Relaxed crystal structures

Li2AgGe (R-3m), relaxed in r2SCAN:
{"group": "R-3m", "cell": {"a": 4.44, "c": 42.71}, "sites": [["Li", "6c", 0, 0, 0.0925], ["Li", "6c", 0, 0, 0.1542], ["Li", "6c", 0, 0, 0.3421], ["Li", "6c", 0, 0, 0.4032], ["Ag", "6c", 0, 0, 0.2806], ["Ag", "6c", 0, 0, 0.4649], ["Ge", "6c", 0, 0, 0.0297], ["Ge", "6c", 0, 0, 0.2166]]}

Sr2AgBi (Fm-3m), relaxed in r2SCAN:
{"group": "Fm-3m", "cell": {"a": 8.037}, "sites": [["Bi", "4a", 0, 0, 0], ["Ag", "4b", 0.5, 0.5, 0.5], ["Sr", "8c", 0.25, 0.25, 0.25]]}

Ca2AgBi (Fm-3m), relaxed in r2SCAN:
{"group": "Fm-3m", "cell": {"a": 7.636}, "sites": [["Bi", "4a", 0, 0, 0], ["Ag", "4b", 0.5, 0.5, 0.5], ["Ca", "8c", 0.25, 0.25, 0.25]]}

AgBiTe2 (Fd-3m), no spin, relaxed in r2SCAN:
{"group": "Fd-3m", "origin": 2, "cell": {"a": 12.38}, "sites": [["Ag", "16c", 0, 0, 0], ["Bi", "16d", 0.5, 0.5, 0.5], ["Te", "32e", 0.2449, 0.2449, 0.2449]]}

LaAgAs2 (P21/m), no spin, relaxed in r2SCAN:
{"group": "P2_1/m", "cell": {"a": 5.866, "b": 5.836, "c": 10.762, "beta": 90.96}, "sites": [["La", "2e", -0.0072, 0.25, 0.2391], ["La", "2e", 0.5063, 0.25, 0.7719], ["Ag", "4f", 0.2518, 0.0003, 0.4998], ["As", "2e", 0.0042, 0.25, 0.6701], ["As", "2e", 0.4958, 0.25, 0.3276], ["As", "4f", 0.2129, 0.0353, 0.0029]]}

LaAgAs2 (Pnma), relaxed in r2SCAN:
{"group": "Pnma", "cell": {"a": 21.592, "b": 4.083, "c": 4.155}, "sites": [["La", "4c", 0.1163, 0.25, 0.7217], ["Ag", "4c", 0.2502, 0.25, 0.2196], ["As", "4c", 0.3353, 0.25, 0.7207], ["As", "4c", 0.0024, 0.25, 0.1902]]}

Na2AgBi (P63/mmc), relaxed in r2SCAN:
{"group": "P6_3/mmc", "cell": {"a": 5.037, "c": 9.848}, "sites": [["Ag", "2b", 0, 0, 0.25], ["Bi", "2c", "1/3", "2/3", 0.25], ["Na", "4f", "1/3", "2/3", 0.5867]]}

Na2AgBi (F-43m), no spin, relaxed in r2SCAN:
{"group": "F-43m", "cell": {"a": 7.23}, "sites": [["Bi", "4a", 0, 0, 0], ["Ag", "4c", 0.25, 0.25, 0.25], ["Na", "4b", 0.5, 0.5, 0.5], ["Na", "4d", 0.75, 0.75, 0.75]]}
